Relaxed surfaces of Gd2Si2O7 (P-1)

Miller indices refer to the conventional cell with roughly a = 6.7 Å, b = 6.7 Å, c = 12.1 Å, alpha = 94.3°, beta = 90.6°, gamma = 91.4°. A slab's termination, or an adsorbate's site, needn't be the most stable one. Unless it was free, the lattice is the bulk crystal's, which may come from another functional.

A (01-1) slab (16 Gd, 56 O and 16 Si atoms), relaxed in r2SCAN:
88
Lattice="6.679 0 0 0.3355 13.4437 0 0 0 26.9844" pbc="T T F"
O 4.781 5.706 7.798
O 0.051 0.228 8.041
O 4.499 12.491 8.157
O 4.417 2.714 8.366
Gd 2.743 6.088 8.437
O 0.554 6.743 8.471
O 5.529 9.185 8.593
O 3.032 8.245 8.708
Si 5.936 12.731 8.819
Gd 2.456 12.948 8.915
Si 5.886 5.932 8.951
Gd 0.969 9.29 8.957
O 2.073 1.832 9.288
Gd 6.328 2.141 9.301
O 6.922 11.46 9.258
Si 4.452 8.479 9.48
Si 3.383 2.737 9.57
O 6.29 4.616 9.841
O 2.767 4.32 9.866
O 4.961 6.965 9.984
O 2.649 10.88 9.999
O 5.38 0.205 10.172
O 2.145 6.508 10.946
O 4.206 2.531 10.963
O 4.187 9.111 11.004
O 0.713 8.822 11.098
O 1.967 13.217 11.105
Si 3.583 10.664 11.331
Si 2.651 4.966 11.389
O 0.106 2.025 11.611
O 4.836 11.621 11.642
Gd 0.526 11.355 11.675
Si 1.194 7.512 11.913
Gd 6.008 4.085 12.121
O 4.056 5.203 12.109
Si 1.023 0.816 12.192
Gd 4.423 0.601 12.253
O 1.644 4.235 12.359
O 6.642 6.617 12.482
Gd 4.447 7.376 12.634
O 2.536 10.659 12.56
O 6.962 13.324 13.024
O 2.261 1.345 13.065
O 2.134 7.803 13.209
O 4.702 2.721 13.775
O 4.575 9.18 13.919
O 6.888 10.644 13.961
Gd 2.389 3.148 14.351
O 4.635 13.309 14.424
O 0.194 3.908 14.502
O 5.192 6.289 14.626
Gd 2.413 9.923 14.731
Si 5.813 9.708 14.792
O 2.779 5.321 14.876
Gd 0.828 6.44 14.863
Si 5.641 3.013 15.071
O 2.335 12.347 15.343
Gd 6.645 12.613 15.309
O 6.729 8.5 15.374
Si 4.185 5.559 15.596
Si 3.589 13.304 15.654
O 6.123 1.703 15.886
O 5.205 10.752 15.879
O 2.649 1.413 15.98
O 4.691 4.016 16.038
O 2.63 7.993 16.021
O 1.455 10.319 16.812
O 1.874 3.559 17.001
O 4.522 13.088 16.985
O 0.545 5.909 17.143
O 4.069 6.205 17.119
Si 3.453 7.788 17.415
Si 2.383 2.045 17.505
Gd 0.508 8.384 17.683
O 4.762 8.693 17.696
O 6.928 12.508 17.726
Gd 5.867 1.234 18.027
Si 0.949 4.592 18.033
Gd 4.715 11.021 18.07
Si 1.235 11.237 18.166
O 3.804 2.279 18.276
O 1.306 1.34 18.392
O 6.282 3.781 18.513
Gd 4.093 4.436 18.548
O 2.418 7.81 18.618
O 2.672 11.477 18.827
O 6.785 10.297 18.944
O 2.054 4.818 19.186

A (2-10) slab (32 Gd, 112 O and 32 Si atoms), relaxed in r2SCAN with the first 68 atoms held:
176
Lattice="12.1367 0 0 1.0356 14.7995 0 0 0 27.4594" pbc="T T F"
O 10.763 1.083 11.522
Gd 2.204 9.853 11.546
O 3.903 1.756 11.561
O 4.387 6.492 11.624
Gd 1.826 6.075 11.73
O 7.78 10.472 11.716
Gd 8.771 12.81 11.77
Si 2.449 13.29 11.752
O 11.581 6.847 11.904
O 6.365 1.416 12.214
Si 5.202 2.589 12.159
O 6.635 7.69 12.225
O 3.192 11.903 12.175
Si 7.798 6.516 12.28
O 10.844 12.003 12.264
O 1.419 2.259 12.535
Gd 11.174 3.03 12.709
Si 11.587 10.615 12.687
Gd 5.265 11.095 12.669
O 6.256 13.433 12.723
O 8.613 2.614 12.815
O 9.097 7.349 12.878
O 2.237 8.022 12.917
Gd 11.832 14.052 12.893
O 9.451 14.677 13.018
Si 10.6 6.559 13.146
Si 7.7 1.305 13.213
O 7.238 5.35 13.245
O 2.102 13.943 13.23
O 10.082 5.029 13.37
O 0.907 10.77 13.364
O 4.959 3.239 13.593
O 10.682 9.695 13.645
Gd 5.006 5.554 13.728
Gd 8.469 9.528 13.731
O 2.793 5.387 13.814
O 8.515 11.843 13.866
O 0.431 4.312 14.096
O 3.392 10.053 14.09
O 11.373 1.139 14.229
O 6.236 9.732 14.215
Si 5.774 13.777 14.246
Si 2.875 8.523 14.314
O 4.023 0.405 14.441
O 11.238 7.06 14.543
Gd 1.643 1.03 14.566
O 4.378 7.733 14.581
O 4.862 12.468 14.645
O 7.219 1.649 14.737
Gd 8.21 3.987 14.791
Si 1.888 4.467 14.773
Gd 2.3 12.052 14.751
O 12.055 12.823 14.925
O 2.631 3.079 15.196
O 6.84 7.392 15.234
Si 5.676 8.566 15.179
O 7.109 13.666 15.246
O 10.283 3.179 15.284
Si 8.273 12.493 15.301
O 1.894 8.235 15.556
Si 11.026 1.792 15.707
Gd 4.704 2.272 15.689
O 5.695 4.61 15.743
Gd 11.649 9.007 15.729
O 9.087 8.59 15.835
Gd 11.271 5.229 15.914
O 9.571 13.326 15.899
O 2.711 13.999 15.937
O 8.839 14.612 7.607
O 2.329 12.3 7.805
O 2.506 9.175 7.918
O 6.226 12.458 7.979
Gd 8.299 12.57 8.036
O 0.594 7.269 8.071
O 11.722 3.983 8.183
O 4.165 3.34 8.265
Si 2.666 10.794 8.389
Si 4.799 1.947 8.558
O 3.004 6.31 8.603
Si 2.039 7.696 8.6
O 11.165 10.011 8.584
O 4.06 0.582 8.679
Gd 1.653 4.164 8.686
O 4.284 10.741 8.686
O 6.391 1.824 8.846
O 6.98 4.842 8.834
O 11.239 0.31 8.939
Gd 8.039 6.76 8.944
Si 7.489 0.552 8.979
Gd 2.154 14.406 8.955
O 10.196 6.073 9.073
O 6.92 10.262 9.124
Si 5.686 11.377 9.067
Si 11.086 4.744 9.472
Gd 4.881 5.264 9.58
O 8.754 1.346 9.672
O 5.885 7.361 9.729
Gd 11.397 8.117 9.667
O 1.742 10.867 9.713
Gd 11.681 11.606 9.748
O 1.746 1.98 9.792
O 9.093 11.477 9.813
O 8.885 8.69 9.929
O 7.832 14.185 9.913
Si 10.164 0.458 10.13
O 1.793 7.959 10.228
Si 8.195 10.112 10.173
O 0.387 5.049 10.265
O 10.543 13.8 10.449
Gd 8.002 3.609 10.451
O 10.234 3.792 10.5
O 5.657 12.105 10.519
Gd 5.649 14.334 10.725
O 3.438 14.152 10.798
O 2.798 4.059 10.884
O 8.161 5.838 10.903
O 1.069 13.276 10.93
O 5.72 3.687 11.099
Si 2.353 2.496 11.213
Si 5.314 7.802 11.194
O 11.895 9.903 11.253
O 4.632 9.241 11.409
O 8.842 5.841 16.05
O 1.579 5.179 16.206
Si 11.121 12.586 16.247
Si 8.161 7.28 16.265
O 7.755 11.395 16.36
O 0.269 1.806 16.53
O 5.313 9.244 16.556
O 10.677 11.023 16.575
Gd 7.826 0.748 16.735
O 10.037 0.93 16.661
O 7.817 2.977 16.941
O 2.931 1.282 17.011
O 3.24 11.29 16.959
Gd 5.472 11.473 17.008
O 11.681 7.123 17.231
O 0.951 10.033 17.195
Si 5.28 4.97 17.286
Si 3.31 14.624 17.329
O 5.642 0.897 17.546
O 4.589 6.392 17.531
O 4.381 3.605 17.646
Gd 1.793 3.476 17.711
O 11.732 4.215 17.747
O 7.59 7.721 17.73
O 11.728 13.102 17.667
Gd 2.078 6.965 17.793
O 4.72 13.736 17.787
Gd 8.594 9.818 17.88
Si 2.389 10.338 17.987
O 6.555 4.82 18.336
Si 7.789 3.705 18.392
O 3.279 9.009 18.387
Gd 11.321 0.676 18.505
Gd 5.436 8.322 18.516
Si 5.985 14.53 18.48
O 2.236 14.772 18.521
O 6.494 10.24 18.625
O 7.084 13.258 18.613
O 9.19 4.341 18.774
Gd 11.822 10.918 18.774
O 9.415 14.5 18.781
O 2.309 5.071 18.876
Si 11.436 7.386 18.86
O 10.47 8.772 18.857
Si 8.675 13.135 18.901
Si 10.808 4.288 19.071
O 9.309 11.742 19.194
O 1.752 11.099 19.276
Gd 5.175 2.512 19.424
O 0.744 7.813 19.388
O 7.249 2.624 19.48
O 10.968 5.907 19.542
O 11.145 2.782 19.654
O 4.636 0.47 19.852

A (11-1) slab (24 Gd, 84 O and 24 Si atoms), relaxed in r2SCAN:
132
Lattice="9.5948 0 0 4.3299 12.7317 0 0 0 28.4027" pbc="T T F"
Gd 10.422 6.29 8.036
O 2.911 6.959 8.124
O 4.354 1.846 8.163
O 9.301 11.952 8.244
O 1.994 0.391 8.256
Gd 2.227 2.473 8.314
O 6.708 5.527 8.409
Gd 9.467 9.896 8.388
O 10.049 4.224 8.518
O 8.598 7.454 8.638
O 11.585 10.049 8.59
O 9.021 0.2 8.746
O 5.327 10.674 8.748
Gd 5.979 3.416 8.894
Si 4.865 0.577 9.087
O 6.041 8.134 9.087
Si 5.193 12.3 9.059
O 3.557 4.109 9.166
Si 7.111 6.864 9.176
O 6.306 1.194 9.544
Si 2.942 7.201 9.712
Si 6.16 9.667 9.688
O 7.733 10.056 9.769
Si 9.577 3.756 10.041
O 10.973 6.835 10.024
O 8.034 3.223 10.107
Si 11.821 9.978 10.177
O 0.971 2.475 10.278
O 3.224 8.651 10.411
O 4.008 0.316 10.483
Gd 8.219 0.853 10.645
Si 3.88 4.548 10.692
O 3.91 6.24 10.66
O 10.24 9.655 10.655
O 5.417 12.429 10.697
O 7.229 6.643 10.819
O 5.42 4.066 10.893
O 12.399 11.2 11.068
O 9.598 4.899 11.188
O 5.714 9.683 11.256
Gd 9.355 7.336 11.517
Gd 8.573 11.017 11.634
Gd 2.368 1.361 11.842
O 2.864 3.933 11.754
Gd 5.349 7.639 12.096
Gd 7.266 4.308 12.249
O 6.866 1.845 12.525
Gd 4.602 11.228 12.583
O 9.623 0.86 12.703
O 8.301 8.953 12.692
O 11.237 7.115 12.879
O 6.929 11.929 13.039
O 4.26 1.574 13.141
O 5.503 5.686 13.126
Gd 10.901 4.763 13.233
O 10.155 12.118 13.181
Si 5.777 1.094 13.422
O 8.525 6.061 13.353
O 3.782 8.762 13.381
O 8.929 3.423 13.513
O 10.889 9.648 13.528
Si 11.848 8.327 13.737
Si 9.624 2.005 13.862
O 1.637 2.415 13.862
O 6.252 8.375 14.158
Si 7.777 8.834 14.218
Si 11.064 11.136 14.184
O 12.589 11.594 14.245
O 3.28 4.823 14.541
Si 4.888 5.233 14.541
Si 6.993 11.642 14.665
O 5.582 3.814 14.889
O 7.952 10.321 14.875
Si 8.734 6.143 14.98
O 5.465 11.207 15.021
O 5.986 1.177 15.05
Gd 3.61 2.474 15.17
O 8.686 7.851 15.222
O 9.009 1.551 15.276
O 10.251 5.664 15.262
O 11.912 8.04 15.364
O 3.274 0.123 15.524
O 4.888 6.377 15.7
O 10.541 11.016 15.711
Gd 4.644 8.741 15.82
O 7.645 5.392 15.878
Gd 7.245 2.93 16.154
Gd 13.492 12.33 16.306
O 2.053 3.305 16.649
Gd 2.548 5.877 16.561
Gd 10.268 8.953 16.769
Gd 9.487 12.633 16.886
O 3.532 10.286 17.147
O 4.913 2.339 17.215
O 6.442 8.769 17.335
O 9.091 3.171 17.51
O 7.283 0.594 17.584
O 1.007 0.997 17.742
Si 1.037 2.689 17.71
O 3.83 7.54 17.705
O 8.601 10.314 17.748
Gd 6.293 6.385 17.757
O 10.503 6.921 17.92
O 6.023 11.318 17.992
O 3.946 4.762 18.125
Si 7.02 9.991 18.225
O 6.477 4.014 18.296
O 3.539 0.402 18.379
Si 4.934 3.482 18.362
O 11.108 9.913 18.634
Si 1.975 0.037 18.691
Si 12.681 10.302 18.715
O 8.205 6.043 18.858
Si 7.4 0.373 19.226
O 1.359 3.128 19.237
Si 9.646 6.661 19.316
Si 4.053 7.669 19.343
O 12.8 11.836 19.315
Gd 8.533 3.821 19.509
O 5.49 7.037 19.657
O 3.919 9.295 19.654
O 7.256 9.92 19.813
O 10.243 12.516 19.764
O 4.462 3.014 19.884
O 7.803 1.711 19.994
Gd 9.374 10.073 20.014
Gd 2.69 4.764 20.089
O 2.922 6.847 20.147
O 10.157 5.391 20.24
O 9.54 8.017 20.158
O 2.006 0.278 20.278
Gd 4.089 0.947 20.367

A (211) slab (32 Gd, 112 O and 32 Si atoms), relaxed in r2SCAN with the first 72 atoms held:
176
Lattice="14.2789 0 0 7.1293 13.3722 0 0 0 26.6694" pbc="T T F"
O 15.794 10.707 11.204
O 17.066 5.947 11.308
O 13.929 1.738 11.437
O 10.115 6.454 11.43
Gd 10.752 8.809 11.394
Si 9.034 12.427 11.356
O 7.502 6.343 11.498
Si 16.074 12.316 11.46
Gd 4.793 5.056 11.646
Gd 12.529 5.52 11.642
O 4.172 1.922 11.778
Si 10.031 2.782 11.833
O 14.59 6.637 11.76
Gd 14.213 9.022 11.781
Si 14.998 2.813 11.995
Gd 17.946 9.946 12.047
O 6.578 3.673 12.05
O 17.569 12.33 12.068
Gd 12.5 0.075 12.186
Gd 5.957 0.539 12.182
O 10.378 12.624 12.33
O 11.1 3.857 12.391
Si 16.085 6.651 12.368
Gd 7.127 10.159 12.434
O 7.764 12.513 12.398
Si 8.845 6.541 12.472
O 15.092 13.021 12.52
O 16.364 8.26 12.624
O 14.273 4.061 12.705
O 12.349 7.987 12.796
O 8.982 2.469 13.04
O 8.886 8.098 12.965
O 5.481 8.594 13.022
O 1.772 2.052 13.121
Si 3.394 2.378 13.115
O 10.565 10.127 13.296
O 3.755 3.909 13.373
O 12.548 11.984 13.548
O 8.839 5.442 13.647
O 19.617 11.566 13.629
Si 10.926 11.657 13.554
O 5.433 5.937 13.705
O 16.25 6.049 13.874
O 12.235 5.776 14.045
O 14.326 9.974 13.964
O 13.506 1.015 14.149
Gd 7.192 3.877 14.235
Si 5.474 7.495 14.197
O 3.942 1.412 14.34
O 6.555 1.522 14.271
Si 12.514 7.385 14.301
O 17.498 10.179 14.278
Gd 1.234 0.124 14.487
Gd 8.97 0.588 14.484
O 11.03 1.706 14.601
Gd 10.653 4.09 14.622
O 7.742 10.362 14.619
Si 13.601 11.223 14.674
Si 18.567 11.253 14.837
Gd 14.386 5.014 14.888
O 14.009 7.398 14.91
O 10.148 12.114 14.892
Gd 16.069 8.516 15.027
Gd 9.526 8.98 15.024
Si 12.525 1.719 15.21
O 4.205 7.582 15.24
O 6.818 7.692 15.171
O 14.67 12.298 15.233
Si 5.286 1.609 15.314
Gd 3.568 5.227 15.276
O 11.533 8.089 15.361
O 12.804 3.328 15.466
O 5.556 4.609 7.173
O 12.855 8.032 7.6
O 8.893 0.938 7.725
O 12.296 2.241 8.188
O 5.37 8.517 8.237
O 1.89 2.578 8.325
O 10.808 4.578 8.309
Gd 7.357 9.217 8.293
O 5.464 2.082 8.371
Si 5.553 3.749 8.436
O 17.536 6.742 8.537
O 6.604 11.17 8.487
Gd 7.063 0.423 8.59
Si 11.633 8.468 8.587
Si 12.018 3.687 8.738
O 14.506 6.095 8.66
O 10.153 7.873 8.709
O 13.962 11.352 8.712
Si 13.89 7.523 8.836
O 11.558 10.094 8.816
O 18.197 11.672 8.811
Gd 10.577 0.599 8.922
O 7.514 6.908 8.936
Gd 16.146 10.495 8.997
Gd 16.419 4.959 9.137
Si 4.225 7.829 9.154
Gd 14.454 1.616 9.301
O 6.955 4.062 9.435
Gd 9.183 5.619 9.351
O 14.818 8.699 9.415
Gd 3.502 1.743 9.546
Si 19.715 11.682 9.463
O 4.323 4.002 9.604
Si 12.598 11.204 9.609
O 19.943 13.283 9.793
O 12.957 4.127 9.908
O 12.476 7.675 9.926
O 17.694 9.021 9.939
O 12.213 12.773 9.907
O 15.947 12.836 9.936
O 1.864 0.164 10.181
Si 6.815 7.301 10.339
O 5.212 7.025 10.373
O 7.234 8.829 10.531
O 7.158 1.608 10.571
Si 7.395 3.184 10.741
O 15.94 3.19 10.747
O 9.018 3.602 10.735
O 12.621 10.379 11.026
O 9.053 10.824 10.99
O 19.77 11.005 10.968
O 10.745 1.573 11.056
O 15.977 3.657 15.643
O 17.854 12.463 15.613
O 8.828 3.031 15.702
O 5.267 3.211 15.679
O 19.58 10.434 15.935
O 12.659 10.846 15.922
Si 6.925 10.852 15.929
O 7.086 5.206 16.138
O 7.162 12.427 16.099
Si 7.504 6.735 16.33
O 9.107 7.011 16.296
O 5.327 0.499 16.488
O 12.652 1.199 16.733
O 10.905 5.015 16.731
O 16.123 6.36 16.743
O 2.107 1.263 16.762
O 15.642 9.908 16.761
O 8.656 0.752 16.876
Si 1.722 2.831 17.061
O 9.997 10.034 17.065
Gd 10.818 12.292 17.123
Si 8.883 2.354 17.206
O 7.365 9.974 17.235
O 13.781 5.337 17.254
Gd 5.136 8.416 17.319
Gd 14.145 12.42 17.369
Si 10.094 6.207 17.515
Gd 12.179 9.077 17.532
Gd 10.893 0.065 17.747
Gd 12.453 3.541 17.672
O 6.806 7.128 17.734
Si 14.708 6.512 17.833
O 10.402 2.364 17.859
O 2.762 3.941 17.854
Si 16.581 10.349 17.931
O 14.636 2.684 17.958
O 4.167 6.162 17.96
O 14.093 7.941 18.01
Gd 0.128 0.24 18.08
Si 16.966 5.568 18.082
O 11.062 7.294 18.133
O 7.716 2.866 18.182
Si 8.767 10.287 18.233
O 12.43 11.457 18.345
O 8.856 11.954 18.299
Gd 6.963 4.819 18.377
O 8.95 5.519 18.433
O 17.79 9.458 18.361
O 16.303 11.795 18.481
O 19.706 13.097 18.945
O 15.744 6.004 19.069
O 8.764 9.427 19.496
